Relaxed structures from a DFT study of Pd on Si's site in SiO2 (P3221)

They can include metastable forms and reference structures, such as a clean host or a free molecule. Learned potentials proposed many of the starting structures, and made any amorphous part.

A periodic cell (O96PdSi47, charge +1, net moment 1 μB), relaxed in HSE06:
144
Lattice="-12.4556 4.3147 0 -2.4911 -12.9442 0 7.4733 4.3147 10.9336" pbc="T T T"
Pd -13.73 -6.493 0.009
Si -3.67 -6.394 0.008
Si -11.161 -2.071 0.008
Si -1.197 -2.061 0.003
Si -8.677 2.277 0.023
O -4.653 -10.496 0.67
O -2.277 -6.082 0.749
O -9.742 -1.79 0.715
O -4.761 -1.79 0.728
O -12.22 2.518 0.696
O -7.24 2.553 0.694
O -7.331 -6.109 0.81
O -9.88 -6.818 1.012
O -12.319 -5.721 0.98
O -4.797 -6.823 1.073
O -12.234 -2.532 1.12
O -7.249 -2.544 1.091
O -2.265 -2.495 1.129
O -9.729 1.805 1.147
O -4.714 1.853 1.1
O -2.189 -11.292 1.513
Si -6.188 -6.58 1.845
Si -1.194 -6.587 1.834
Si -3.697 -2.277 1.838
Si -8.655 -2.249 1.814
Si -11.173 2.039 1.828
Si -6.155 2.081 1.798
Si -3.768 -10.906 1.945
Si -11.174 -6.527 1.907
O -6.621 -7.967 2.539
O -1.697 -7.979 2.482
O -11.772 -7.902 2.461
O -4.155 -3.663 2.52
O -9.143 -3.609 2.531
O 0.796 -3.646 2.514
O -6.625 0.708 2.495
O -1.786 0.685 2.602
O -8.492 -1.09 2.925
O 1.378 -1.114 2.945
O -6.047 3.23 2.922
O -3.627 -9.693 2.977
O -1.043 -5.471 2.987
O -6.021 -5.446 2.976
O -3.601 -1.149 2.993
O -10.931 -5.456 3.066
Si -7.596 -8.626 3.641
Si -2.613 -8.616 3.645
Si -7.55 0.013 3.624
Si -10.146 4.315 3.632
Si -10.015 -4.278 3.701
Si -5.091 -4.326 3.658
Si -0.119 -4.332 3.654
Si -2.698 -0.044 3.724
O -8.541 -7.497 4.301
O -3.501 -7.473 4.329
O -6.03 -3.204 4.329
O -1.071 -3.225 4.334
O -8.485 1.114 4.34
O -10.972 -3.189 4.389
O -3.625 1.068 4.419
O 1.393 1.084 4.383
O -1.68 -9.332 4.741
O -6.611 -0.679 4.74
O -9.143 3.637 4.689
O -9.059 -4.954 4.804
O -4.181 -4.991 4.816
O 0.832 -4.986 4.782
O -1.719 -0.716 4.806
O -4.199 3.62 4.776
Si -6.156 -2.052 5.447
Si -8.645 2.294 5.425
Si -8.644 -6.37 5.453
Si -3.664 -6.362 5.483
Si 1.311 -6.345 5.499
Si -1.187 -2.085 5.467
Si -3.704 2.269 5.497
Si 1.291 2.264 5.481
O -7.207 -6.177 6.148
O 0.251 -1.813 6.133
O -7.222 2.628 6.11
O -2.264 -6.078 6.222
O -9.738 -1.751 6.238
O -4.737 -1.825 6.182
O -2.261 2.534 6.156
O 2.725 2.529 6.16
O -4.725 -6.928 6.563
O 0.228 -6.832 6.587
O -2.231 -2.56 6.602
O -7.241 -2.507 6.553
O 2.756 -2.477 6.561
O -4.753 1.844 6.644
O 0.229 1.836 6.613
O -7.235 6.122 6.556
Si -6.157 -6.688 7.247
Si -1.181 -6.562 7.316
Si -8.65 -2.29 7.293
Si -3.656 -2.276 7.286
Si 1.319 -2.245 7.259
Si -6.21 2.124 7.255
Si -1.207 2.088 7.296
Si 3.797 2.054 7.269
O -6.791 0.732 7.842
O -1.675 -7.925 8.014
O -9.134 -3.668 7.966
O -4.119 -3.66 7.995
O 0.85 -3.607 7.983
O -1.697 0.717 7.982
O 3.319 0.681 7.956
O -4.193 4.923 7.969
O -5.993 -5.533 8.372
O -1.009 -5.417 8.44
O -3.531 -1.129 8.412
O 1.419 -1.082 8.371
O -1.092 3.248 8.412
O 3.93 3.19 8.408
O 3.978 -5.518 8.492
O -6.11 3.196 8.451
Si -5.08 -4.409 9.026
Si -7.567 -0.004 9.027
Si 2.382 -8.651 9.097
Si -0.059 -4.307 9.116
Si -2.604 0.001 9.103
Si 2.392 -0.012 9.078
Si -5.129 4.287 9.123
Si -0.132 4.331 9.122
O -6.225 -3.26 9.473
O 1.459 -7.531 9.799
O -3.548 1.082 9.831
O 1.487 1.091 9.822
O -6.042 5.417 9.818
O -1.06 5.461 9.817
O 4.016 -3.331 9.928
O -1.007 -3.23 9.852
O -6.278 -0.597 9.923
O 3.346 -0.768 10.137
O 0.923 -4.99 10.206
O -1.645 -0.693 10.197
O -4.187 3.601 10.233
O 0.796 3.612 10.228
O 5.817 3.626 10.225
O -4.256 -4.97 10.285
Si 1.351 -6.37 10.909
Si -1.217 -2.055 10.932
Si 1.304 2.25 10.928

A periodic cell (O96PdSi47, net moment 2 μB), relaxed in HSE06:
144
Lattice="-12.4556 4.3147 0 -2.4911 -12.9442 0 7.4733 4.3147 10.9336" pbc="T T T"
Si -6.113 -10.702 -0.001
Si -8.693 -6.362 0.005
Si -11.153 -2.062 0.001
Si -6.165 -2.064 0.001
Si -8.696 2.29 0.014
O -4.664 -10.542 0.707
O -9.735 -1.778 0.711
O -4.762 -1.791 0.743
O -12.227 2.464 0.684
O -7.254 2.56 0.688
O -7.313 -6.097 0.787
O -2.27 -6.05 0.763
O -9.875 -6.763 1.033
O -4.783 -6.828 1.053
O -12.3 -5.606 1.052
O -12.221 -2.502 1.121
O -7.248 -2.541 1.095
O -2.271 -2.516 1.129
O -9.73 1.789 1.149
O -4.735 1.841 1.099
O -2.208 -11.502 1.394
Si -6.176 -6.583 1.82
Si -1.183 -6.57 1.836
Si -3.696 -2.287 1.848
Si -8.656 -2.243 1.815
Si -11.173 2.041 1.824
Si -6.171 2.089 1.791
Si -3.677 -11.006 1.906
Si -11.192 -6.449 1.91
O -11.767 -7.856 2.443
O -6.625 -7.968 2.507
O -1.684 -7.957 2.478
O -4.153 -3.676 2.526
O -9.138 -3.603 2.533
O -6.643 0.72 2.496
O 0.809 -3.632 2.55
O -1.778 0.646 2.64
O -3.531 -9.766 2.931
O -8.504 -1.081 2.923
O 1.375 -1.093 2.915
O -6.057 3.242 2.913
O -6.015 -5.458 2.962
O -1.028 -5.462 2.998
O -3.608 -1.169 3.008
O -10.871 -5.481 3.152
Si -7.596 -8.616 3.62
Si -2.589 -8.649 3.614
Si -7.557 0.017 3.626
Si -10.15 4.348 3.584
Si -9.978 -4.275 3.729
Si -5.084 -4.35 3.662
Si -0.113 -4.326 3.676
Si -2.708 -0.057 3.743
O -8.525 -7.479 4.288
O -3.508 -7.528 4.311
O -6.016 -3.23 4.347
O -10.926 -3.173 4.414
O -1.081 -3.233 4.358
O -8.478 1.115 4.359
O -3.645 1.059 4.424
O 1.382 1.089 4.37
O -9.155 3.65 4.642
O -1.64 -9.313 4.734
O -6.611 -0.7 4.718
O -4.187 3.625 4.744
O -4.175 -5.041 4.804
O 0.834 -4.981 4.808
O -8.989 -4.917 4.827
O -1.777 -0.742 4.863
Si -8.613 -6.357 5.448
Si -6.159 -2.062 5.45
Si -8.658 2.328 5.406
Si -3.658 -6.416 5.467
Si 1.333 -6.335 5.523
Si -1.236 -2.114 5.509
Si -3.715 2.275 5.482
Si 1.301 2.269 5.464
O -7.172 -6.201 6.136
O -7.24 2.708 6.083
O -2.256 -6.12 6.203
O -4.746 -1.812 6.183
O 0.194 -1.827 6.185
O -2.274 2.534 6.152
O 2.734 2.511 6.152
O -9.732 -1.72 6.275
O -7.249 -2.512 6.548
O 2.73 -2.436 6.534
O -7.217 6.14 6.545
O -4.711 -6.981 6.555
O 0.241 -6.84 6.595
O -2.283 -2.631 6.624
O -4.782 1.878 6.62
O 0.228 1.857 6.593
Si -6.138 -6.72 7.248
Si -6.246 2.148 7.222
Si -1.171 -6.562 7.314
Si -8.636 -2.272 7.325
Si -3.7 -2.288 7.315
Si 1.31 -2.233 7.272
Si -1.205 2.1 7.282
Si 3.813 2.059 7.26
O -6.874 0.762 7.737
O -4.207 4.884 7.941
O -1.658 -7.916 8.035
O -9.143 -3.655 7.974
O 0.878 -3.593 8.023
O -1.677 0.73 7.977
O 3.344 0.687 7.96
O -4.238 -3.613 8.056
O -5.983 -5.593 8.378
O -0.999 -5.397 8.417
O -3.511 -1.106 8.392
O 1.425 -1.058 8.368
O 3.928 3.202 8.391
O -1.085 3.262 8.396
O 4.009 -5.504 8.511
O -6.129 3.179 8.455
Si -7.487 0.003 9.011
Si 2.379 -8.648 9.101
Si -5.206 -4.389 9.086
Si -0.05 -4.308 9.135
Si -2.588 0.009 9.094
Si 2.412 -0.005 9.078
Si -5.14 4.274 9.109
Si -0.131 4.337 9.126
O -6.408 -3.409 9.598
O 1.445 -7.542 9.809
O -6.17 -0.548 9.81
O -3.519 1.098 9.825
O 1.508 1.096 9.828
O -6.057 5.404 9.799
O -1.062 5.455 9.823
O 4.083 -3.323 9.924
O -1.008 -3.243 9.875
O 3.36 -0.772 10.132
O 0.923 -5.009 10.22
O -1.619 -0.691 10.173
O -4.187 3.605 10.221
O 0.794 3.606 10.23
O 5.789 3.599 10.226
O -4.282 -4.976 10.281
Pd -6.195 -2.081 10.929
Si 3.832 -2.086 10.93
Si 6.267 2.234 10.929

A periodic cell (O96PdSi47, charge -1, net moment 1 μB), relaxed in HSE06:
144
Lattice="-12.4556 4.3147 0 -2.4911 -12.9442 0 7.4733 4.3147 10.9336" pbc="T T T"
Si -3.657 -6.431 0.03
Si -11.215 -2.089 0.031
Si -6.175 -2.076 0
Si -8.673 2.252 0.003
Si -1.294 -1.998 0.109
O -4.566 -10.674 0.221
O -11.882 -5.989 0.423
O -7.131 -6.095 0.652
O -2.24 -6.102 0.714
O -7.26 2.482 0.729
O -12.297 2.594 0.75
O -9.819 -1.773 0.77
O -4.8 -1.825 0.793
O -7.311 -2.532 1.047
O -4.711 1.926 1.041
O -12.269 -2.634 1.129
O -9.79 1.838 1.09
O -1.839 -10.447 1.247
O -9.567 -6.862 1.153
O -4.693 -6.859 1.187
O -2.313 -2.427 1.285
Si -11.05 -6.513 1.7
Pd -3.561 -11.091 1.823
Si -6.147 -6.611 1.823
Si -8.684 -2.216 1.823
Si -11.192 2.127 1.823
Si -6.118 2.066 1.79
Si -1.22 -6.613 1.857
Si -3.78 -2.316 1.946
O -11.687 -7.839 2.362
O -2.488 0.684 2.399
O -6.658 -7.994 2.459
O -4.219 -3.774 2.493
O -6.53 0.679 2.518
O -1.802 -7.9 2.606
O -9.097 -3.563 2.599
O 0.812 -3.546 2.557
O -10.965 -5.385 2.853
O -1.01 -5.415 2.917
O -8.5 -1.012 2.876
O 1.412 -0.996 2.897
O -6.05 3.204 2.932
O -6.102 -5.5 2.994
O -3.818 -1.334 3.224
O -3.419 -10.011 3.425
Si -10.077 4.437 3.537
Si -7.547 -8.678 3.616
Si -10.06 -4.32 3.646
Si -0.104 -4.307 3.643
Si -7.529 0.04 3.615
Si -5.141 -4.395 3.666
Si -2.903 -0.073 3.715
Si -2.585 -8.696 3.782
O -6.042 -3.244 4.342
O -8.428 1.191 4.298
O 1.473 1.212 4.29
O -8.43 -7.556 4.362
O -1.067 -3.251 4.377
O -11.019 -3.246 4.364
O -3.585 -7.618 4.482
O -1.698 -0.7 4.628
O -9.103 3.724 4.606
O 0.858 -5.017 4.726
O -3.77 0.881 4.695
O -4.097 3.533 4.677
O -9.159 -5.064 4.759
O -4.231 -5.08 4.803
O -6.694 -0.725 4.759
O -1.484 -9.166 4.892
Si -1.232 -2.024 5.412
Si -8.64 2.384 5.365
Si -8.628 -6.408 5.47
Si -3.731 -6.424 5.541
Si 1.296 -6.384 5.458
Si -6.203 -2.089 5.458
Si 1.354 2.314 5.464
Si -3.717 2.234 5.552
O 0.182 -1.725 6.131
O -7.253 2.738 6.104
O -7.235 -6.09 6.214
O -2.305 -6.097 6.213
O -9.75 -1.818 6.187
O -4.814 -1.794 6.21
O 2.788 2.435 6.182
O -2.274 2.485 6.215
O 2.702 -2.389 6.444
O -7.281 -2.592 6.549
O -2.305 -2.479 6.53
O 0.256 1.824 6.544
O 0.201 -6.821 6.551
O -7.19 6.023 6.577
O -4.781 -6.845 6.699
O -4.787 2.051 6.742
Si 1.289 -2.203 7.2
Si -1.2 -6.55 7.29
Si -8.675 -2.285 7.296
Si -3.7 -2.22 7.29
Si 3.847 1.968 7.29
Si -1.155 2.056 7.284
Si -6.277 2.245 7.29
Si -6.209 -6.532 7.38
O -6.854 0.857 7.838
O 0.847 -3.596 7.881
O -1.665 -7.899 8.029
O 3.276 -7.938 8.036
O 3.362 0.609 8.003
O -1.588 0.696 8.031
O -4.172 -3.557 8.05
O -4.263 5.095 8.136
O -1.04 -5.365 8.367
O 3.969 -5.417 8.365
O -6.069 -5.334 8.449
O 1.419 -1.094 8.366
O -3.512 -1.042 8.37
O 3.972 3.118 8.398
O -1.023 3.221 8.393
O -6.217 3.336 8.476
Si -0.043 -4.295 9.039
Si -7.549 0.022 9.027
Si 2.302 -8.645 9.116
Si -2.562 0.013 9.122
Si 2.391 -0.046 9.109
Si -0.1 4.316 9.122
Si -5.104 -4.259 9.168
Si -5.216 4.361 9.215
O 1.207 -7.612 9.688
O -0.958 -3.19 9.777
O -3.497 1.121 9.821
O 1.493 1.086 9.821
O 3.972 -3.314 9.902
O -6.35 -0.609 9.885
O -1.066 5.378 9.853
O -6.017 -3.193 9.952
O -6.145 5.431 9.974
O 0.917 -5.019 10.097
O -4.124 -5.016 10.204
O 3.287 -0.791 10.218
O -1.642 -0.703 10.238
O 0.848 3.606 10.216
O -4.289 3.58 10.282
O 5.689 3.646 10.29
Si 1.351 -6.423 10.798
Si -1.096 -2.059 10.914
Si -5.958 -1.836 10.865

A periodic cell (O96PdSi47, net moment 2 μB), relaxed in DD-r2SCAN (41.7% exact exchange):
144
Lattice="-12.2604 4.2471 0 -2.4521 -12.7414 0 7.3562 4.2471 10.7833" pbc="T T T"
Si -6.006 -10.51 0.001
Si -3.576 -6.269 0
Si -8.537 -6.238 0.006
Si -10.973 -2.015 0.005
Si -6.064 -2.008 0.001
Si -8.555 2.281 0.01
O -11.995 2.42 0.634
O -7.105 2.532 0.64
O -4.551 -10.372 0.671
O -7.133 -5.995 0.724
O -2.177 -5.957 0.705
O -9.539 -1.756 0.663
O -4.642 -1.771 0.689
O -12.054 -5.523 1.018
O -9.654 -6.667 1.072
O -4.648 -6.725 1.097
O -7.09 -2.503 1.124
O -4.625 1.813 1.118
O -11.982 -2.476 1.154
O -2.193 -2.489 1.151
O -9.538 1.765 1.166
O -2.139 -11.325 1.38
Si -6.064 -6.502 1.799
Si -1.154 -6.494 1.812
Si -3.63 -2.28 1.82
Si -8.514 -2.235 1.793
Si -10.991 1.986 1.798
Si -6.072 2.037 1.763
Si -3.608 -10.866 1.877
Si -10.991 -6.374 1.899
O -6.558 -7.883 2.432
O -1.698 -7.873 2.406
O -11.598 -7.772 2.379
O -6.573 0.667 2.416
O -4.116 -3.665 2.456
O -9.021 -3.594 2.466
O 0.773 -3.616 2.483
O -1.768 0.575 2.551
O -3.499 -9.669 2.937
O -8.405 -1.106 2.924
O 1.323 -1.109 2.906
O -5.995 3.148 2.912
O -5.954 -5.415 2.966
O -1.042 -5.418 2.992
O -3.585 -1.194 2.998
O -10.72 -5.439 3.161
Si -10.025 4.285 3.534
Si -7.51 -8.481 3.57
Si -2.588 -8.517 3.569
Si -5.034 -4.285 3.616
Si -0.142 -4.262 3.627
Si -7.47 0.017 3.573
Si -9.847 -4.213 3.685
Si -2.694 -0.061 3.681
O -3.498 -7.379 4.221
O -8.42 -7.324 4.197
O -10.786 -3.092 4.319
O -5.946 -3.142 4.254
O -1.094 -3.148 4.265
O -8.375 1.14 4.258
O -3.606 1.087 4.31
O 1.325 1.124 4.267
O -9.049 3.64 4.622
O -1.645 -9.117 4.713
O -6.528 -0.646 4.683
O -4.145 3.613 4.713
O -4.131 -4.925 4.775
O 0.792 -4.868 4.778
O -8.864 -4.8 4.801
O -1.778 -0.695 4.827
Si -8.515 2.318 5.332
Si -3.594 -6.297 5.396
Si -8.468 -6.239 5.377
Si 1.321 -6.218 5.449
Si -1.209 -2.059 5.432
Si -6.048 -2.003 5.375
Si -3.648 2.26 5.399
Si 1.284 2.259 5.392
O -7.017 -6.115 6.019
O -2.202 2.496 6.035
O 2.727 2.475 6.036
O -7.086 2.676 5.964
O -2.173 -6.028 6.075
O -4.623 -1.773 6.063
O 0.233 -1.789 6.06
O -9.531 -1.697 6.146
O -4.591 -6.866 6.515
O -7.083 -2.47 6.501
O 2.73 -2.399 6.482
O -4.672 1.835 6.549
O 0.26 1.821 6.539
O -7.066 6.038 6.492
O 0.284 -6.737 6.55
O -2.203 -2.591 6.57
Si -6.14 2.091 7.113
Si -6.035 -6.641 7.158
Si -1.145 -6.488 7.215
Si -8.487 -2.257 7.226
Si -3.634 -2.282 7.216
Si 1.298 -2.223 7.17
Si -1.184 2.039 7.184
Si 3.759 2.004 7.162
O -6.794 0.715 7.58
O -9.017 -3.633 7.836
O 3.26 0.636 7.818
O -1.687 0.668 7.827
O -4.159 4.76 7.806
O -1.664 -7.84 7.885
O -4.212 -3.61 7.891
O 0.833 -3.587 7.862
O -5.942 -5.545 8.308
O -1.017 -5.358 8.343
O -3.487 -1.148 8.333
O 1.377 -1.093 8.299
O 3.84 3.115 8.311
O -1.1 3.162 8.324
O 3.915 -5.442 8.421
O -6.055 3.085 8.364
Si -7.411 0.017 8.872
Si 2.316 -8.511 8.979
Si -5.167 -4.323 8.958
Si -0.079 -4.243 9.005
Si -2.583 0.004 8.973
Si 2.336 -0.002 8.959
Si -5.09 4.2 8.987
Si -0.163 4.266 9.003
O -6.332 -3.312 9.449
O 1.4 -7.383 9.642
O 1.436 1.125 9.645
O -5.996 5.35 9.625
O 3.968 -3.211 9.727
O -1.017 -3.147 9.694
O -6.112 -0.49 9.698
O -3.501 1.118 9.65
O -1.079 5.409 9.651
O 0.887 -4.887 10.113
O 3.269 -0.696 10.056
O -1.622 -0.632 10.082
O -4.156 3.583 10.127
O 0.752 3.596 10.134
O 5.671 3.578 10.125
O -4.246 -4.858 10.164
Pd -6.081 -2.018 10.779
Si 6.176 2.213 10.778

A periodic cell (O96PdSi47, charge -1, net moment 1 μB), relaxed in DD-r2SCAN (41.7% exact exchange):
144
Lattice="-12.2604 4.2471 0 -2.4521 -12.7414 0 7.3562 4.2471 10.7833" pbc="T T T"
Si -3.592 -6.289 0.028
Si -11.019 -2.049 0.032
Si -6.061 -2.022 0.001
Si -8.515 2.231 0
Si -1.255 -1.978 0.104
O -4.443 -10.406 0.293
O -11.64 -5.91 0.4
O -6.971 -6.002 0.61
O -2.157 -6.001 0.663
O -9.602 -1.76 0.712
O -4.663 -1.796 0.734
O -7.088 2.44 0.673
O -12.057 2.53 0.71
O -7.129 -2.505 1.088
O -9.576 1.784 1.112
O -4.576 1.899 1.095
O -9.367 -6.751 1.18
O -4.576 -6.744 1.203
O -12.027 -2.592 1.153
O -1.7 -10.427 1.306
O -2.231 -2.433 1.289
Si -10.856 -6.446 1.692
Pd -3.404 -11.093 1.8
Si -6.038 -6.532 1.8
Si -1.193 -6.537 1.828
Si -8.527 -2.221 1.8
Si -10.991 2.047 1.8
Si -6.004 2.012 1.773
Si -3.703 -2.316 1.908
O -11.492 -7.779 2.311
O -2.381 0.505 2.294
O -6.586 -7.904 2.396
O -4.184 -3.758 2.42
O -6.455 0.625 2.448
O -1.81 -7.829 2.506
O -8.98 -3.573 2.512
O 0.79 -3.557 2.488
O -10.826 -5.354 2.866
O -1.023 -5.383 2.927
O -8.388 -1.059 2.888
O 1.384 -1.035 2.889
O -5.987 3.114 2.937
O -6.03 -5.459 2.99
O -3.775 -1.37 3.2
O -3.481 -9.85 3.307
Si -9.922 4.344 3.495
Si -7.471 -8.529 3.572
Si -9.932 -4.257 3.599
Si -5.084 -4.334 3.615
Si -0.128 -4.252 3.6
Si -2.877 -0.101 3.649
Si -7.43 0.023 3.569
Si -2.616 -8.585 3.68
O -8.325 1.183 4.21
O 1.43 1.196 4.202
O -8.355 -7.388 4.26
O -5.976 -3.174 4.255
O -1.072 -3.156 4.27
O -10.867 -3.146 4.26
O -3.564 -7.47 4.369
O -3.733 0.953 4.497
O -1.718 -0.655 4.638
O -8.968 3.682 4.595
O -9.038 -4.93 4.744
O 0.816 -4.898 4.72
O -6.587 -0.682 4.727
O -4.079 3.554 4.682
O -1.528 -9.031 4.798
O -4.167 -4.963 4.763
Si -1.193 -1.981 5.35
Si -8.484 2.339 5.306
Si -8.488 -6.279 5.4
Si 1.297 -6.266 5.391
Si -6.077 -2.044 5.385
Si 1.336 2.285 5.376
Si -3.65 -6.312 5.453
Si -3.644 2.224 5.452
O 0.238 -1.704 6.01
O -7.079 2.649 6
O -7.074 -6.005 6.09
O -2.21 -6.02 6.082
O -9.537 -1.796 6.069
O -4.665 -1.779 6.077
O -2.193 2.435 6.078
O 2.777 2.425 6.054
O 2.713 -2.377 6.411
O 0.261 -6.734 6.511
O -7.1 -2.546 6.512
O -2.198 -2.468 6.499
O 0.294 1.778 6.487
O -7.042 5.95 6.535
O -4.652 -6.737 6.636
O -4.653 1.953 6.664
Si 1.286 -2.203 7.112
Si -1.16 -6.487 7.192
Si -8.514 -2.275 7.206
Si -3.615 -2.234 7.192
Si 3.782 1.941 7.192
Si -1.131 1.988 7.177
Si -6.14 2.139 7.191
Si -6.093 -6.463 7.272
O 0.804 -3.587 7.748
O -6.722 0.758 7.718
O 3.272 0.579 7.849
O 3.216 -7.861 7.896
O -1.656 -7.841 7.873
O -4.122 -3.578 7.885
O -1.603 0.628 7.872
O -4.203 4.955 7.972
O 3.891 -5.378 8.305
O -1.039 -5.344 8.301
O -3.485 -1.097 8.306
O 1.38 -1.124 8.293
O -1.034 3.114 8.314
O 3.866 3.054 8.329
O -6.001 -5.306 8.374
O -6.111 3.207 8.383
Si -0.066 -4.243 8.931
Si -7.462 0.02 8.931
Si 2.256 -8.51 9.007
Si -5.046 -4.205 9.034
Si -2.549 -0.007 8.998
Si 2.325 -0.036 8.983
Si -0.128 4.237 8.992
Si -5.141 4.269 9.077
O 1.227 -7.441 9.585
O -0.976 -3.12 9.62
O 1.431 1.114 9.639
O 3.865 -3.185 9.701
O -5.932 -3.087 9.746
O -3.473 1.116 9.656
O -1.072 5.338 9.663
O -6.062 5.36 9.788
O -6.316 -0.538 9.886
O 0.894 -4.896 10.014
O -4.089 -4.898 10.114
O -1.621 -0.659 10.128
O 3.219 -0.706 10.123
O 0.8 3.59 10.124
O -4.219 3.553 10.173
O 5.604 3.606 10.181
Si 1.385 -6.275 10.704
Si -5.832 -1.806 10.735
Si -1.062 -2.012 10.768

A periodic cell (O96PdSi47, charge +1, net moment 1 μB), relaxed in r2SCAN:
144
Lattice="-12.2978 4.2601 0 -2.4596 -12.7802 0 7.3787 4.2601 10.8319" pbc="T T T"
Pd -13.545 -6.397 0.006
Si -8.554 -6.253 -0.001
Si -3.605 -6.272 0.008
Si -11.006 -2.02 0.01
Si -1.163 -2.004 0.001
Si -8.551 2.294 0.021
O -4.529 -10.339 0.622
O -9.545 -1.765 0.641
O -11.994 2.497 0.63
O -7.082 2.552 0.631
O -7.134 -6.01 0.713
O -2.16 -6.003 0.665
O -4.624 -1.761 0.654
O -12.068 -5.638 0.932
O -9.651 -6.754 1.092
O -4.641 -6.758 1.144
O -7.08 -2.521 1.149
O -4.59 1.821 1.146
O -11.998 -2.523 1.183
O -2.163 -2.48 1.177
O -9.535 1.786 1.194
O -2.111 -11.159 1.56
Si -6.084 -6.528 1.824
Si -1.16 -6.541 1.817
Si -8.53 -2.258 1.798
Si -3.633 -2.285 1.816
Si -11.014 1.987 1.812
Si -6.066 2.027 1.781
Si -3.708 -10.803 1.927
Si -11.006 -6.482 1.904
O -11.639 -7.869 2.396
O -6.583 -7.931 2.445
O -1.717 -7.943 2.405
O -4.128 -3.692 2.435
O 0.765 -3.665 2.435
O -9.055 -3.64 2.45
O -6.581 0.63 2.401
O -1.796 0.596 2.501
O -3.634 -9.636 3.023
O -1.081 -5.453 3.01
O -5.996 -5.436 3.01
O -3.608 -1.198 3.019
O -8.444 -1.136 2.959
O 1.308 -1.148 2.976
O -6.02 3.124 2.965
O -10.831 -5.452 3.121
Si -7.541 -8.515 3.607
Si -2.627 -8.505 3.617
Si -5.063 -4.274 3.622
Si -0.158 -4.277 3.617
Si -7.499 0.014 3.584
Si -10.062 4.267 3.605
Si -9.923 -4.225 3.673
Si -2.704 -0.048 3.683
O -8.481 -7.347 4.209
O -3.522 -7.322 4.229
O -5.996 -3.106 4.223
O -1.104 -3.125 4.235
O -8.43 1.159 4.237
O -10.885 -3.095 4.288
O -3.623 1.117 4.307
O 1.319 1.136 4.291
O -6.551 -0.599 4.744
O -9.066 3.664 4.718
O -1.691 -9.132 4.768
O -4.154 -4.86 4.827
O 0.786 -4.857 4.794
O -8.963 -4.821 4.823
O -1.723 -0.637 4.815
O -4.161 3.652 4.785
Si -8.516 -6.259 5.407
Si -3.601 -6.249 5.431
Si 1.311 -6.233 5.448
Si -6.055 -1.991 5.388
Si -1.151 -2.022 5.414
Si -8.522 2.299 5.377
Si -3.637 2.275 5.439
Si 1.287 2.275 5.441
O -7.042 -6.095 6.035
O 0.321 -1.766 6.017
O -2.163 2.51 6.045
O -7.061 2.613 5.997
O -2.156 -5.992 6.095
O -4.6 -1.782 6.06
O -9.538 -1.716 6.109
O 2.757 2.514 6.053
O -7.072 -2.491 6.543
O -4.59 -6.846 6.568
O 0.303 -6.76 6.594
O -2.125 -2.535 6.597
O 2.792 -2.461 6.562
O -4.626 1.807 6.626
O 0.294 1.802 6.621
O -7.074 6.03 6.559
Si -6.061 -6.642 7.184
Si -1.149 -6.514 7.248
Si -8.517 -2.29 7.219
Si -3.589 -2.285 7.213
Si 1.319 -2.25 7.192
Si -1.18 2.026 7.236
Si 3.765 1.999 7.208
Si -6.112 2.067 7.179
O -6.731 0.659 7.69
O -9.04 -3.682 7.836
O -4.094 -3.699 7.835
O 0.804 -3.637 7.837
O 3.245 0.607 7.831
O -4.161 4.782 7.843
O -1.689 -7.896 7.877
O -1.71 0.632 7.851
O -5.974 -5.529 8.363
O -1.05 -5.408 8.424
O -3.535 -1.19 8.401
O 1.359 -1.136 8.362
O -6.077 3.095 8.423
O -1.135 3.148 8.4
O 3.836 3.099 8.392
O 3.881 -5.488 8.451
Si -5.057 -4.357 8.933
Si -7.514 0.006 8.928
Si 2.319 -8.535 9.015
Si -0.102 -4.251 9.026
Si -2.622 -0.005 9.021
Si 2.314 -0.005 9.001
Si -5.103 4.228 9.041
Si -0.175 4.279 9.04
O -6.177 -3.165 9.303
O 1.402 -7.371 9.653
O 3.891 -3.203 9.739
O -1.048 -3.125 9.688
O -3.567 1.126 9.672
O 1.397 1.145 9.66
O -6.014 5.405 9.661
O -1.096 5.455 9.671
O -6.239 -0.494 9.881
O 3.261 -0.66 10.136
O -4.229 -4.831 10.231
O 0.884 -4.85 10.167
O -1.667 -0.609 10.176
O -4.171 3.621 10.208
O 0.756 3.644 10.199
O 5.722 3.651 10.188
Si 1.352 -6.249 10.81
Si 1.301 2.259 10.826
